Relaxed point defects in CoIr2 (Immm)

Each is one defect in a periodic cell, named by the atoms that it adds and removes. Nearby atoms may have rearranged, and its site needn't be the most stable one. Unless it was free, the lattice is the bulk crystal's, which may come from another functional.

Ga in place of one Co atom (Co18GaIr38, net moment 29.6 μB), relaxed in r2SCAN:
57
Lattice="-5.3606 0 7.9203 -6.7007 -5.5815 -3.9601 -1.3401 -9.3025 3.9601" pbc="T T T"
Ir -6.695 -9.302 -1.298
Ir -6.697 -5.581 -1.268
Co -8.039 -11.167 0.005
Co -8.038 -7.443 0.003
Co -5.356 -7.438 0.003
Co -5.356 -3.719 0.006
Co -2.679 -3.718 0.002
Ir -6.687 -13.003 1.316
Ir -9.374 -9.305 1.304
Ir -6.694 -9.303 1.303
Ir -4.015 -9.299 1.31
Ir -9.379 -5.578 1.307
Ir -6.701 -5.578 1.311
Ir -4.02 -5.577 1.301
Ir -4.018 -1.864 1.309
Ir -1.351 -1.879 1.32
Ir -10.703 -7.461 2.644
Ir -2.688 -7.42 2.644
Ir -8.036 -11.16 2.662
Ir -5.356 -11.161 2.662
Ir -8.034 -7.446 2.657
Ir -5.357 -7.437 2.659
Ir -8.034 -3.713 2.654
Ir -5.358 -3.72 2.661
Ir -2.677 -3.726 2.66
Co -9.376 -13.02 3.963
Co -9.381 -9.301 3.964
Co -6.686 -9.299 3.964
Co -4.079 -9.299 3.963
Ga -12.057 -5.579 3.962
Co -9.313 -5.579 3.961
Co -6.704 -5.581 3.959
Co -4.014 -5.579 3.959
Co -4.016 -1.859 3.96
Ir -10.715 -11.153 5.264
Ir -8.034 -11.159 5.263
Ir -10.705 -7.459 5.279
Ir -8.036 -7.441 5.265
Ir -5.358 -7.433 5.267
Ir -2.69 -7.418 5.279
Ir -8.037 -3.718 5.262
Ir -5.356 -3.72 5.262
Ir -12.042 -13 6.604
Ir -9.372 -9.302 6.623
Ir -6.692 -9.301 6.613
Ir -4.014 -9.301 6.616
Ir -9.378 -5.581 6.614
Ir -6.699 -5.576 6.621
Ir -4.018 -5.574 6.619
Ir -6.706 -1.877 6.607
Co -10.715 -11.161 7.922
Co -8.037 -11.16 7.917
Co -8.037 -7.441 7.921
Co -5.356 -7.437 7.92
Co -5.352 -3.712 7.918
Ir -6.695 -9.299 9.192
Ir -6.698 -5.577 9.222

Ga in place of one Ir atom (Co19GaIr37, net moment 31.5 μB), relaxed in r2SCAN:
57
Lattice="-5.3606 0 7.9203 -6.7007 -5.5815 -3.9601 -1.3401 -9.3025 3.9601" pbc="T T T"
Ir -6.701 -9.29 -1.304
Ga -6.701 -5.582 -1.304
Co -8.04 -11.168 -0.002
Co -8.075 -7.46 0.015
Co -5.328 -7.459 0.017
Co -5.328 -3.704 0.012
Co -2.673 -3.714 0.002
Ir -6.706 -13.019 1.305
Ir -9.381 -9.306 1.305
Ir -6.702 -9.305 1.306
Ir -4.022 -9.3 1.303
Ir -9.374 -5.583 1.301
Ir -6.703 -5.582 1.279
Ir -4.027 -5.582 1.297
Ir -1.334 -1.868 1.308
Ir -8.038 -11.177 2.654
Ir -5.355 -11.165 2.662
Ir -10.721 -7.443 2.651
Ir -8.04 -7.447 2.656
Ir -5.361 -7.449 2.654
Ir -2.679 -7.441 2.651
Ir -8.042 -3.716 2.657
Ir -5.362 -3.717 2.65
Ir -2.684 -3.723 2.664
Co -6.705 -5.582 3.946
Co -9.412 -13.004 3.977
Co -9.386 -9.299 3.966
Co -6.7 -9.303 3.956
Co -4.007 -9.301 3.976
Co -9.387 -5.58 3.97
Co -4.022 -5.592 3.961
Co -4.021 -1.861 3.959
Ir -10.72 -11.159 5.265
Ir -8.048 -11.164 5.258
Ir -5.357 -11.164 5.267
Ir -10.726 -7.45 5.266
Ir -8.047 -7.438 5.263
Ir -5.353 -7.441 5.266
Ir -2.677 -7.434 5.267
Ir -8.046 -3.722 5.265
Ir -5.357 -3.718 5.259
Ir -12.063 -13.025 6.612
Ir -9.369 -9.299 6.621
Ir -6.699 -9.301 6.615
Ir -4.027 -9.302 6.616
Ir -9.374 -5.582 6.615
Ir -6.701 -5.58 6.614
Ir -4.03 -5.583 6.622
Ir -6.699 -1.862 6.608
Co -10.731 -11.166 7.926
Co -8.037 -11.166 7.915
Co -8.037 -7.444 7.915
Co -5.365 -7.441 7.918
Co -5.358 -3.713 7.922
Ir -6.701 -9.303 9.232
Ir -6.699 -5.578 9.229
Co -6.699 -9.302 11.842
